Relaxed point defects in SnHfO4 (Pmmm)

Each is one defect in a periodic cell, named by the atoms that it adds and removes. Nearby atoms may have rearranged, and its site needn't be the most stable one. Unless it was free, the lattice is the bulk crystal's, which may come from another functional.

One interstitial Hf atom (Hf25O96Sn24, charge +4), relaxed in r2SCAN:
145
Lattice="0 6.7919 -6.4199 0 6.7919 6.4199 20.3723 0 0" pbc="T T T"
O 2.08 6.776 -6.382
O 6.706 5.267 -4.885
O 0.1 8.338 -4.898
O 13.606 5.472 -4.822
O 20.314 5.668 -4.774
Hf 10.249 6.713 -4.841
Sn 3.393 6.802 -4.764
Sn 16.976 6.885 -4.835
O 6.846 7.921 -4.772
O 13.585 8.112 -4.821
Hf 6.938 6.473 -3.286
Sn 20.261 7.112 -3.285
O 14.916 3.423 -3.204
Sn 16.95 3.49 -3.216
O 19.061 3.521 -3.225
O 8.899 6.659 -3.211
O 11.529 6.738 -3.22
O 1.987 6.777 -3.203
Hf 13.61 6.791 -3.215
O 15.679 6.846 -3.224
O 4.779 6.853 -3.211
O 18.278 6.943 -3.209
O 8.111 10.071 -3.236
Hf 10.263 10.108 -3.217
O 12.289 10.168 -3.202
O 1.392 3.768 -3.052
O 5.375 9.812 -3.042
O 3.293 2.031 -1.606
O 10.141 2.002 -1.607
O 17.067 2.179 -1.607
Hf 6.854 3.226 -1.606
Hf 13.59 3.397 -1.607
Sn 20.221 3.39 -1.607
O 3.687 4.58 -1.607
O 10.16 4.638 -1.607
O 17.03 4.811 -1.608
O 6.776 5.297 -1.607
O 13.601 5.474 -1.606
Sn 2.009 5.562 -1.607
O 20.364 5.66 -1.607
Hf 10.276 6.712 -1.607
Sn 16.948 6.89 -1.607
O 6.781 7.938 -1.607
Hf 4.751 8.008 -1.606
O 13.599 8.111 -1.607
O 0.032 8.294 -1.607
O 10.173 8.783 -1.607
O 17.01 8.958 -1.607
O 3.092 9.059 -1.607
Hf 6.976 10.17 -1.607
Hf 13.642 10.187 -1.607
Sn 20.331 10.366 -1.607
O 10.126 11.423 -1.607
O 3.475 11.587 -1.607
O 17.03 11.593 -1.608
O 1.392 3.768 -0.161
O 5.375 9.811 -0.172
O 4.695 0.041 0.031
Sn 0.01 0.104 -0.002
O 15.691 0.069 -0.02
O 18.336 0.13 0.002
Sn 3.479 3.247 0.028
O 5.493 3.171 0.01
O 8.086 3.294 0.046
Hf 10.23 3.321 0.002
O 12.27 3.376 0.001
O 14.916 3.422 -0.01
Sn 16.95 3.49 0.001
O 19.061 3.521 0.011
O 8.899 6.658 -0.002
O 11.529 6.738 0.007
O 1.987 6.776 -0.011
Hf 13.61 6.791 0.003
O 15.679 6.846 0.01
O 4.78 6.852 -0.001
O 18.278 6.943 -0.005
O 8.111 10.071 0.022
Hf 10.263 10.108 0.003
O 12.289 10.168 -0.012
O 14.935 10.212 0.007
Sn 3.312 10.349 0.023
Sn 16.983 10.276 0
O 19.067 10.284 0.016
O 1.281 10.428 0.031
Hf 6.796 13.481 -0.002
O 8.846 13.475 0.011
O 11.515 13.523 -0.026
Hf 6.938 6.472 0.073
Sn 20.261 7.111 0.07
O 3.505 4.723 1.522
O 3.269 8.876 1.53
O 10.193 1.994 1.604
O 17.012 2.168 1.594
Hf 6.802 3.166 1.618
Hf 13.613 3.396 1.603
Sn 20.352 3.623 1.586
O 10.188 4.64 1.608
O 17.016 4.809 1.599
O 13.607 5.472 1.609
O 20.314 5.668 1.56
Hf 10.249 6.713 1.628
Sn 3.392 6.801 1.552
Sn 16.976 6.885 1.621
O 6.846 7.921 1.559
O 13.586 8.112 1.608
O 10.192 8.786 1.602
O 17.012 8.96 1.611
Hf 6.802 9.958 1.589
Hf 13.613 10.188 1.603
Sn 20.352 10.415 1.62
O 10.188 11.432 1.598
O 17.016 11.601 1.605
O 3.269 2.084 1.676
O 6.706 5.267 1.673
O 0.1 8.337 1.684
O 3.505 11.515 1.685
O 14.934 3.42 3.199
Sn 16.983 3.484 3.205
O 19.067 3.492 3.19
O 1.281 3.636 3.175
Sn 3.313 3.558 3.183
Hf 6.796 6.689 3.209
O 8.846 6.683 3.196
O 11.515 6.732 3.232
O 2.08 6.776 3.169
O 4.695 6.833 3.176
Hf 13.61 6.792 3.215
Sn 0.009 6.896 3.207
O 15.691 6.86 3.226
O 18.336 6.922 3.204
Sn 3.479 10.039 3.179
O 5.493 9.963 3.197
O 8.086 10.085 3.161
Hf 10.23 10.113 3.203
O 12.27 10.168 3.205
O 6.71 5.349 4.813
O 13.621 5.47 4.813
O 20.365 5.609 4.813
Hf 10.182 6.714 4.813
Sn 3.382 6.806 4.813
Sn 17.018 6.881 4.813
O 6.818 7.972 4.814
O 13.582 8.115 4.813
O 0.109 8.201 4.812
Hf 13.61 6.792 6.412

One interstitial Sn atom (Hf24O96Sn25, charge +2), loosely relaxed in r2SCAN:
145
Lattice="0 6.7919 -6.4199 0 6.7919 6.4199 20.3723 0 0" pbc="T T T"
O 0.043 5.45 -4.888
O 6.782 5.479 -4.806
O 13.614 5.459 -4.809
Sn 16.973 6.712 -4.829
Hf 10.201 6.792 -4.814
Sn 3.418 6.863 -4.796
O 6.78 8.12 -4.818
O 13.618 8.1 -4.823
O 20.358 8.106 -4.742
Sn 16.827 10.047 -3.309
Sn 3.407 3.404 -3.192
O 5.469 3.423 -3.201
O 8.117 3.396 -3.201
Hf 10.196 3.395 -3.204
O 12.274 3.389 -3.203
Sn 16.979 3.384 -3.192
O 19.054 3.399 -3.205
Sn 20.359 6.63 -3.243
O 18.307 6.704 -3.23
Hf 6.816 6.804 -3.207
O 8.876 6.8 -3.208
O 11.528 6.789 -3.212
Hf 13.593 6.785 -3.208
O 15.69 6.823 -3.2
O 2.053 6.851 -3.195
O 4.706 6.88 -3.166
O 5.526 10.201 -3.175
O 14.863 10.168 -3.171
O 3.415 2.088 -1.604
O 10.199 2.07 -1.604
O 17.02 2.066 -1.604
Sn 0.004 3.384 -1.604
Hf 6.784 3.401 -1.605
Hf 13.604 3.384 -1.604
O 3.362 4.716 -1.604
O 10.196 4.719 -1.605
O 16.976 4.696 -1.604
O 0.036 5.384 -1.604
O 6.781 5.486 -1.604
O 13.618 5.463 -1.604
Sn 3.388 6.754 -1.604
Hf 10.208 6.793 -1.604
Sn 17.002 6.753 -1.604
O 20.32 7.87 -1.604
O 6.826 8.128 -1.605
O 13.574 8.104 -1.604
O 3.138 8.941 -1.604
O 10.198 8.869 -1.604
O 17.07 8.856 -1.604
Sn 1.126 9.46 -1.604
Hf 6.901 10.194 -1.605
Hf 13.486 10.174 -1.604
Sn 19.277 10.858 -1.604
O 17.253 11.422 -1.604
O 3.335 11.512 -1.604
O 10.195 11.503 -1.605
Hf 6.81 0.002 0
O 8.874 0.001 0.002
Sn 0.036 0.128 0.032
O 2.092 0.066 0.02
O 1.332 3.367 -0.001
Sn 3.407 3.403 -0.017
O 5.469 3.422 -0.008
O 8.116 3.396 -0.008
Hf 10.196 3.395 -0.005
O 12.274 3.389 -0.006
O 14.919 3.364 -0.009
Sn 16.979 3.384 -0.016
O 19.054 3.398 -0.003
Sn 20.359 6.63 0.034
O 18.307 6.704 0.021
Hf 6.816 6.804 -0.002
O 8.876 6.8 -0.001
O 11.529 6.788 0.003
Hf 13.593 6.785 -0.001
O 15.69 6.822 -0.008
O 2.054 6.852 -0.014
O 4.706 6.88 -0.043
O 5.527 10.2 -0.034
O 8.131 10.19 0.031
Hf 10.195 10.187 0.01
O 12.258 10.177 0.034
O 14.863 10.169 -0.038
O 4.706 13.549 -0.004
O 15.69 13.483 -0.042
O 18.335 13.515 -0.005
O 11.525 13.574 0.001
Hf 13.584 13.566 -0.003
Sn 16.827 10.047 0.101
Sn 3.562 10.322 0.1
O 1.519 10.167 0.246
O 18.867 10.194 0.26
O 16.915 1.984 1.523
O 3.47 4.799 1.524
O 20.357 8.106 1.534
O 3.523 2.118 1.587
O 10.196 2.072 1.598
Sn 0.005 3.382 1.569
Hf 6.822 3.4 1.575
Hf 13.573 3.386 1.575
O 10.194 4.716 1.598
O 16.855 4.665 1.587
O 6.782 5.479 1.597
O 13.614 5.459 1.601
Sn 16.973 6.712 1.621
Hf 10.201 6.792 1.605
Sn 3.418 6.863 1.587
O 6.779 8.12 1.61
O 13.618 8.101 1.614
O 3.524 8.91 1.625
O 10.196 8.864 1.612
Sn 0.005 10.174 1.643
Hf 6.822 10.192 1.637
Hf 13.573 10.178 1.637
O 10.194 11.508 1.613
O 16.855 11.457 1.625
O 0.043 5.45 1.68
O 16.915 8.776 1.688
O 3.47 11.59 1.687
O 1.519 3.377 2.966
O 18.867 3.402 2.952
Sn 3.561 3.531 3.111
O 8.131 3.398 3.179
Hf 10.195 3.395 3.201
O 12.258 3.385 3.177
O 18.335 6.723 3.217
O 4.706 6.756 3.215
Hf 6.809 6.794 3.211
O 8.874 6.792 3.209
O 11.525 6.783 3.21
Hf 13.584 6.774 3.214
Sn 0.036 6.92 3.179
O 2.092 6.858 3.191
O 1.332 10.159 3.212
O 14.919 10.156 3.221
O 15.69 6.692 3.254
O 6.821 5.475 4.816
O 13.56 5.451 4.815
O 0.064 5.682 4.816
Sn 3.395 6.823 4.815
Hf 10.197 6.79 4.815
Sn 17.003 6.821 4.816
O 6.774 8.115 4.815
O 13.616 8.094 4.815
O 20.364 8.174 4.815

One interstitial Sn atom (Hf24O96Sn25, charge +3, atomic moments summing to 0.8 μB), loosely relaxed in r2SCAN:
145
Lattice="0 6.7919 -6.4199 0 6.7919 6.4199 20.3723 0 0" pbc="T T T"
O 0.108 5.402 -4.876
O 13.598 5.445 -4.816
O 6.815 5.541 -4.808
Sn 16.941 6.661 -4.843
Hf 10.199 6.803 -4.825
Sn 3.393 6.946 -4.802
O 13.632 8.086 -4.825
O 6.793 8.183 -4.813
O 0.015 8.051 -4.74
O 4.73 6.854 -3.254
Sn 16.844 10 -3.287
Sn 3.407 3.424 -3.203
Hf 10.198 3.407 -3.204
O 5.447 3.482 -3.228
O 8.104 3.459 -3.181
O 18.256 6.642 -3.239
Sn 20.268 6.6 -3.248
O 15.665 6.749 -3.213
O 8.887 6.82 -3.193
O 11.522 6.802 -3.227
Hf 13.58 6.769 -3.212
Hf 6.871 6.865 -3.217
O 1.399 10.114 -3.164
O 14.869 10.159 -3.17
O 2.023 7.097 -3.014
O 17.044 2.005 -1.604
O 3.426 2.133 -1.604
O 10.184 2.085 -1.604
Sn 20.359 3.344 -1.604
Hf 13.604 3.37 -1.604
Hf 6.772 3.463 -1.604
O 17.007 4.638 -1.604
O 3.336 4.732 -1.604
O 10.216 4.733 -1.605
O 0.045 5.385 -1.604
O 13.589 5.45 -1.604
O 6.721 5.551 -1.604
Sn 3.626 6.702 -1.604
Sn 16.947 6.693 -1.604
Hf 10.244 6.805 -1.605
O 20.08 7.967 -1.604
O 13.578 8.088 -1.605
O 6.758 8.185 -1.604
Sn 1.486 8.794 -1.605
O 17.018 8.781 -1.604
O 10.198 8.879 -1.605
O 3.489 8.986 -1.604
Hf 13.487 10.158 -1.604
Hf 6.838 10.262 -1.604
Sn 19.405 10.733 -1.604
O 17.33 11.348 -1.604
O 10.204 11.517 -1.605
O 3.383 11.62 -1.604
O 2.023 7.097 -0.194
O 15.692 13.43 -0.057
O 8.867 0.027 -0.006
O 11.519 0.008 0.004
Sn 0.034 0.072 0.026
O 2.086 0.112 0.018
O 4.701 0.053 0.022
Hf 6.812 0.065 0
O 1.336 3.346 -0.003
Sn 16.983 3.326 -0.012
Sn 3.407 3.424 -0.005
Hf 10.198 3.407 -0.005
O 12.273 3.375 -0.002
O 14.924 3.354 -0.008
O 19.076 3.361 0.023
O 5.447 3.482 0.02
O 8.104 3.459 -0.028
O 18.256 6.642 0.031
Sn 20.268 6.599 0.039
O 15.665 6.749 0.005
O 8.887 6.821 -0.016
O 11.522 6.802 0.019
Hf 13.58 6.769 0.003
O 4.73 6.855 0.045
Hf 6.871 6.866 0.009
O 1.4 10.114 -0.045
O 8.112 10.228 0
Hf 10.188 10.197 0.006
O 12.252 10.158 0.034
O 14.87 10.159 -0.039
O 5.499 10.319 0.014
O 18.349 13.459 0.006
Hf 13.579 13.552 -0.005
Sn 16.845 10 0.079
Sn 3.515 10.443 0.077
O 18.943 10.066 0.195
O 16.934 1.938 1.537
O 3.293 4.871 1.513
O 0.015 8.051 1.532
O 10.158 2.086 1.598
O 3.42 2.2 1.645
Sn 0.057 3.325 1.604
Hf 13.575 3.37 1.581
Hf 6.838 3.469 1.584
O 16.923 4.604 1.61
O 10.181 4.729 1.601
O 13.598 5.445 1.607
O 6.815 5.541 1.599
Sn 16.941 6.661 1.635
Hf 10.199 6.803 1.616
Sn 3.393 6.946 1.594
O 13.632 8.086 1.616
O 6.793 8.183 1.605
O 10.158 8.878 1.612
O 3.421 8.992 1.567
Sn 0.057 10.116 1.607
Hf 13.575 10.162 1.63
Hf 6.838 10.261 1.627
O 16.923 11.396 1.601
O 10.181 11.521 1.61
O 0.108 5.402 1.668
O 16.935 8.73 1.674
O 3.293 11.662 1.699
O 18.943 3.274 3.016
Sn 3.515 3.652 3.134
O 8.112 3.436 3.211
Hf 10.188 3.406 3.205
O 12.252 3.366 3.177
O 5.499 3.527 3.198
O 18.349 6.667 3.205
O 4.701 6.844 3.189
O 8.867 6.819 3.217
O 11.519 6.8 3.207
Hf 13.579 6.76 3.216
Sn 0.034 6.864 3.185
O 2.086 6.904 3.194
Hf 6.812 6.857 3.212
O 1.336 10.137 3.214
O 14.924 10.146 3.219
Sn 16.983 10.118 3.224
O 12.273 10.167 3.213
O 19.076 10.153 3.188
O 15.692 6.638 3.268
O 13.534 5.438 4.815
O 6.783 5.54 4.816
O 0.11 5.58 4.816
Sn 17.028 6.747 4.816
Hf 10.197 6.803 4.815
Sn 3.418 6.889 4.816
O 13.62 8.081 4.815
O 20.353 8.115 4.816
O 6.755 8.18 4.816

O in place of one Hf atom (Hf23O97Sn24, charge -2), loosely relaxed in r2SCAN:
144
Lattice="0 6.7919 -6.4199 0 6.7919 6.4199 20.3723 0 0" pbc="T T T"
O 15.691 6.793 -6.414
O 0 5.474 -4.816
O 6.753 5.474 -4.833
O 13.608 5.473 -4.827
Sn 3.368 6.794 -4.815
Hf 10.188 6.835 -4.814
Sn 17.006 6.794 -4.81
O 0 8.112 -4.813
O 6.751 8.096 -4.793
O 13.628 8.095 -4.787
O 8.855 6.655 -3.172
O 11.519 6.659 -3.168
Sn 0.001 6.792 -3.209
O 2.053 6.792 -3.211
O 4.682 6.786 -3.211
Hf 6.786 6.778 -3.209
Hf 13.585 6.779 -3.202
O 15.691 6.786 -3.207
O 18.32 6.79 -3.206
O 1.31 10.186 -3.204
Sn 3.385 10.188 -3.208
O 5.417 10.189 -3.187
O 8.08 10.185 -3.2
O 12.3 10.187 -3.194
O 14.962 10.187 -3.174
Sn 16.994 10.188 -3.204
O 19.066 10.189 -3.204
O 10.123 2.208 -1.655
O 3.34 2.074 -1.612
O 17.035 2.074 -1.61
Sn 0.004 3.396 -1.612
Hf 6.803 3.397 -1.569
Hf 13.587 3.397 -1.556
O 10.128 4.577 -1.644
O 3.339 4.718 -1.612
O 17.034 4.717 -1.61
O 0.002 5.471 -1.605
O 6.709 5.476 -1.611
O 13.668 5.476 -1.605
Sn 3.369 6.786 -1.607
Hf 10.183 6.801 -1.579
Sn 17.004 6.786 -1.602
O 0 8.11 -1.603
O 6.778 8.102 -1.605
O 13.596 8.102 -1.598
O 10.187 8.815 -1.616
O 3.347 8.862 -1.602
O 17.025 8.861 -1.598
Sn 0.001 10.187 -1.602
Hf 6.775 10.188 -1.631
Hf 13.598 10.188 -1.618
O 3.346 11.514 -1.602
O 17.025 11.514 -1.597
O 10.186 11.553 -1.611
O 10.224 3.379 -0.754
Hf 10.182 10.182 -0.103
Sn 0.001 0.002 0.001
O 2.054 0.006 -0.001
O 4.682 0.001 0
Hf 6.784 0.023 -0.001
O 8.849 0.015 -0.003
O 11.523 0.029 -0.011
Hf 13.589 0.023 0.005
O 18.319 0.005 0.002
O 1.303 3.395 0
Sn 3.365 3.396 0
O 5.377 3.397 -0.001
O 7.91 3.398 0.003
O 12.483 3.4 0.018
O 15.011 3.394 0.008
Sn 17.022 3.395 0.003
O 19.078 3.397 0.001
Sn 0.001 6.79 0
O 2.054 6.789 -0.001
O 4.682 6.79 0
Hf 6.784 6.77 0.001
O 8.848 6.78 -0.002
O 11.523 6.763 -0.008
Hf 13.589 6.769 0.006
O 15.691 6.793 0.006
O 18.319 6.785 0.002
O 1.309 10.186 0.001
Sn 3.381 10.188 -0.003
O 5.429 10.189 -0.016
O 8.089 10.185 -0.017
O 12.28 10.186 -0.012
O 14.939 10.187 0.001
Sn 16.989 10.187 0.001
O 19.063 10.189 0
O 10.19 8.877 1.529
O 10.189 11.498 1.52
O 3.34 2.072 1.611
O 17.038 2.072 1.615
Sn 0.005 3.396 1.612
Hf 6.801 3.397 1.569
Hf 13.588 3.397 1.584
O 3.339 4.72 1.61
O 17.037 4.72 1.615
O 0.002 5.471 1.607
O 6.749 5.488 1.627
O 13.633 5.489 1.634
Hf 10.188 6.745 1.609
Sn 3.368 6.789 1.605
Sn 17.006 6.789 1.61
O -0.001 8.109 1.604
O 6.752 8.111 1.588
O 13.607 8.111 1.594
O 3.351 8.864 1.598
O 17.025 8.863 1.601
Sn -0.001 10.187 1.604
Hf 6.755 10.188 1.598
Hf 13.601 10.188 1.61
O 3.35 11.512 1.598
O 17.024 11.512 1.601
O 10.189 1.947 1.777
O 10.187 4.845 1.783
Hf 10.189 3.397 3.036
Hf 10.181 10.195 3.029
Sn 0.001 6.792 3.211
O 2.053 6.794 3.209
O 4.682 6.796 3.209
Hf 6.787 6.806 3.211
Hf 13.585 6.805 3.218
O 15.691 6.8 3.214
O 18.321 6.791 3.214
O 8.853 6.925 3.249
O 1.311 10.186 3.204
Sn 3.386 10.188 3.207
O 5.422 10.189 3.177
O 8.085 10.191 3.165
O 12.274 10.192 3.196
O 14.949 10.187 3.177
Sn 16.987 10.188 3.207
O 19.063 10.189 3.207
O 11.521 6.919 3.254
O 0.001 5.474 4.817
O 6.779 5.482 4.815
O 13.598 5.482 4.822
Sn 3.369 6.797 4.813
Hf 10.182 6.772 4.837
Sn 17.004 6.797 4.818
O 0.001 8.112 4.814
O 6.709 8.109 4.809
O 13.666 8.109 4.815

O in place of one Hf atom (Hf23O97Sn24, charge -1, atomic moments summing to 0.9 μB), loosely relaxed in r2SCAN:
144
Lattice="0 6.7919 -6.4199 0 6.7919 6.4199 20.3723 0 0" pbc="T T T"
O 4.694 6.789 -6.414
O 15.68 6.791 -6.414
O 0.001 5.474 -4.815
O 6.781 5.47 -4.826
O 13.593 5.469 -4.826
Sn 3.373 6.794 -4.812
Hf 10.186 6.835 -4.808
Sn 17.001 6.793 -4.812
O -0.001 8.111 -4.812
O 6.787 8.096 -4.795
O 13.586 8.094 -4.795
O 19.059 3.397 -3.212
O 8.87 6.629 -3.151
O 11.505 6.632 -3.153
Sn 0.001 6.791 -3.208
O 2.06 6.792 -3.207
O 4.695 6.787 -3.21
Hf 6.786 6.777 -3.206
Hf 13.588 6.776 -3.206
O 15.679 6.788 -3.21
O 18.313 6.787 -3.207
O 1.314 10.186 -3.206
Sn 3.392 10.188 -3.208
O 5.436 10.19 -3.201
O 8.093 10.187 -3.204
O 12.281 10.189 -3.204
O 14.936 10.186 -3.201
Sn 16.981 10.187 -3.208
O 19.058 10.189 -3.205
O 3.368 2.075 -1.608
O 17.006 2.075 -1.608
Sn 0 3.396 -1.608
Hf 6.778 3.397 -1.572
Hf 13.597 3.395 -1.573
O 3.366 4.716 -1.608
O 17.004 4.715 -1.607
O 0.001 5.472 -1.604
O 6.723 5.476 -1.605
O 13.651 5.474 -1.604
Sn 3.377 6.787 -1.603
Sn 16.997 6.786 -1.603
Hf 10.188 6.883 -1.576
O -0.001 8.109 -1.603
O 6.797 8.105 -1.608
O 13.575 8.103 -1.607
O 10.188 8.842 -1.642
O 3.374 8.863 -1.6
O 17.001 8.862 -1.6
Sn 0 10.188 -1.604
Hf 6.772 10.188 -1.633
Hf 13.6 10.187 -1.632
O 3.372 11.512 -1.6
O 10.186 11.531 -1.641
O 16.999 11.512 -1.6
O 10.179 2.284 -1.54
O 10.179 4.507 -1.537
O 10.197 3.392 -0.7
Hf 10.185 10.186 -0.117
Sn 0.001 0.001 0.001
O 2.06 0.005 0.001
Hf 6.782 0.016 0.001
Hf 13.592 0.014 0.001
O 18.313 0.001 0.001
O 1.308 3.395 0.001
Sn 3.375 3.396 0.003
O 5.404 3.398 0.008
O 7.952 3.399 -0.018
O 12.421 3.392 -0.018
O 14.969 3.393 0.008
Sn 16.997 3.395 0.004
O 19.064 3.397 0.001
Sn 0.001 6.79 0.001
O 2.06 6.79 0.001
O 4.694 6.792 0.006
Hf 6.782 6.778 0.001
O 8.86 6.792 -0.009
O 11.515 6.786 -0.009
Hf 13.592 6.777 0.001
O 15.68 6.794 0.006
O 18.313 6.786 0.001
O 1.312 10.186 0
Sn 3.387 10.188 0
O 5.447 10.19 -0.004
O 8.105 10.186 -0.02
O 12.268 10.186 -0.02
O 14.926 10.185 -0.003
Sn 16.986 10.187 0.001
O 19.06 10.189 0
O 10.188 8.881 1.518
O 10.186 11.496 1.513
O 3.359 2.072 1.611
O 17.015 2.072 1.611
Sn 0 3.396 1.611
Hf 6.822 3.397 1.568
Hf 13.552 3.395 1.57
O 3.357 4.72 1.611
O 17.013 4.719 1.611
O 0.001 5.473 1.608
O 6.788 5.49 1.625
O 13.588 5.487 1.624
Hf 10.187 6.75 1.613
Sn 3.373 6.79 1.608
Sn 17.001 6.789 1.608
O -0.001 8.109 1.605
O 6.779 8.115 1.595
O 13.591 8.113 1.595
O 3.368 8.865 1.602
O 17.007 8.864 1.602
Sn 0 10.188 1.604
Hf 6.767 10.188 1.597
Hf 13.603 10.187 1.598
O 3.367 11.511 1.602
O 17.005 11.51 1.602
O 10.188 1.947 1.744
O 10.185 4.845 1.744
Hf 10.186 3.396 3.001
Hf 10.184 10.193 2.971
Sn 0.001 6.792 3.212
O 2.06 6.795 3.214
O 4.694 6.795 3.211
Hf 6.785 6.807 3.214
Hf 13.588 6.806 3.214
O 15.679 6.796 3.21
O 18.313 6.791 3.214
O 1.314 10.186 3.208
Sn 3.391 10.188 3.208
O 5.44 10.189 3.174
O 8.124 10.188 3.2
O 12.246 10.19 3.203
O 14.932 10.186 3.174
Sn 16.981 10.187 3.208
O 8.869 6.949 3.268
O 11.505 6.95 3.269
O 0.001 5.474 4.817
O 6.799 5.48 4.813
O 13.577 5.478 4.813
Hf 10.186 6.698 4.843
Sn 3.377 6.797 4.817
Sn 16.996 6.796 4.817
O -0.001 8.112 4.816
O 6.722 8.109 4.815
O 13.65 8.108 4.815
O 8.859 6.797 6.411
O 11.514 6.795 6.41

O in place of one Sn atom (Hf24O97Sn23, charge -2), loosely relaxed in r2SCAN:
144
Lattice="0 6.7919 -6.4199 0 6.7919 6.4199 20.3723 0 0" pbc="T T T"
O 15.662 6.781 -6.407
O 18.268 6.782 -6.405
O 2.7 6.192 -5.143
O 20.277 5.431 -4.782
O 6.825 5.49 -4.839
O 13.598 5.478 -4.811
Hf 10.154 6.807 -4.819
Sn 16.977 6.782 -4.79
O 6.812 8.144 -4.833
O 13.606 8.118 -4.812
O 20.344 8.071 -4.817
O 1.286 3.402 -3.199
Sn 3.351 3.422 -3.177
Hf 10.173 3.414 -3.22
O 12.28 3.407 -3.208
O 14.921 3.399 -3.208
Sn 16.986 3.387 -3.199
O 5.427 3.461 -3.229
Sn 0.001 6.771 -3.165
Hf 6.683 6.814 -3.228
O 8.89 6.81 -3.221
O 11.525 6.806 -3.21
Hf 13.576 6.798 -3.206
O 15.666 6.786 -3.184
O 18.291 6.788 -3.204
O 1.269 10.18 -3.189
Sn 16.982 10.178 -3.203
O 19.029 10.172 -3.21
O 4.81 6.735 -2.987
O 1.928 6.818 -2.975
Sn 3.355 6.792 -1.655
O 3.378 11.489 -1.695
O 3.325 2.06 -1.609
O 10.214 2.092 -1.619
O 16.958 2.064 -1.595
Hf 6.791 3.432 -1.619
Hf 13.594 3.403 -1.604
Sn 20.358 3.376 -1.575
O 3.345 4.685 -1.573
O 10.209 4.729 -1.61
O 16.981 4.706 -1.595
O 6.901 5.484 -1.588
O 13.601 5.476 -1.603
Hf 10.15 6.807 -1.623
Sn 17.017 6.784 -1.585
O 13.606 8.12 -1.602
O 6.871 8.154 -1.598
O 3.397 8.878 -1.628
O 10.21 8.885 -1.61
O 16.967 8.862 -1.593
Hf 6.79 10.216 -1.634
Hf 13.592 10.194 -1.603
Sn 20.343 10.153 -1.597
O 10.215 11.522 -1.616
O 16.972 11.501 -1.598
O 20.238 5.433 -1.549
O 20.212 8.108 -1.549
Sn 3.372 10.181 -0.097
Hf 6.728 0.032 -0.019
O 8.899 0.023 -0.015
O 11.529 0.014 -0.009
Hf 13.575 0.006 0.003
O 19.029 3.342 0.027
O 1.277 3.411 0.008
Sn 3.379 3.37 0.026
O 5.479 3.43 -0.04
O 8.129 3.405 -0.01
Hf 10.179 3.407 -0.007
O 12.285 3.401 -0.001
O 14.921 3.404 0.003
Sn 16.982 3.389 0.011
Sn 0.003 6.773 0.02
O 4.703 6.844 0.002
Hf 6.765 6.82 -0.026
O 8.888 6.82 0.011
O 11.535 6.804 -0.019
Hf 13.592 6.798 -0.001
O 15.676 6.788 0.01
O 18.295 6.778 0.037
O 2.05 6.852 0.028
O 1.284 10.16 -0.006
O 5.452 10.231 -0.029
O 8.121 10.218 -0.002
Hf 10.175 10.204 -0.008
O 12.282 10.2 -0.001
O 14.92 10.193 0.005
Sn 16.981 10.182 0.01
O 19.031 10.199 0.022
O 2.07 13.182 -0.006
Sn 20.311 13.523 0.049
O 3.249 11.562 1.456
O 3.361 2.143 1.573
O 10.226 2.091 1.597
O 16.948 2.064 1.614
Sn 0.002 3.36 1.618
Hf 6.758 3.407 1.584
Hf 13.592 3.402 1.606
O 10.228 4.73 1.595
O 16.971 4.709 1.617
O 3.379 4.783 1.595
O 6.819 5.493 1.584
O 13.6 5.478 1.606
O 20.35 5.456 1.631
Sn 3.382 6.829 1.588
Hf 10.208 6.808 1.587
Sn 17.004 6.783 1.623
O 13.604 8.119 1.606
O 20.347 8.093 1.637
O 6.814 8.15 1.584
O 10.227 8.886 1.598
O 16.968 8.861 1.616
O 3.388 8.963 1.597
Hf 6.761 10.231 1.58
Hf 13.589 10.195 1.608
Sn 20.36 10.16 1.616
O 10.224 11.523 1.596
O 16.971 11.5 1.619
Sn 3.372 3.346 3.144
O 4.742 6.852 3.145
O 5.482 3.423 3.201
O 8.132 3.411 3.178
Hf 10.179 3.408 3.2
O 12.285 3.404 3.211
O 14.92 3.401 3.213
Sn 0.018 6.771 3.237
O 2.078 6.826 3.227
Hf 6.815 6.818 3.191
O 8.906 6.816 3.18
O 11.538 6.804 3.208
Hf 13.585 6.798 3.212
O 15.673 6.786 3.216
O 18.307 6.796 3.238
O 19.045 10.124 3.237
O 8.115 10.218 3.173
O 20.322 5.45 4.834
O 6.899 5.484 4.762
O 13.604 5.478 4.816
Sn 3.467 6.777 4.786
Hf 10.174 6.807 4.815
Sn 16.981 6.781 4.826
O 13.611 8.118 4.816
O 6.883 8.161 4.759
O 0.051 8.067 4.877
O 4.842 6.788 6.164
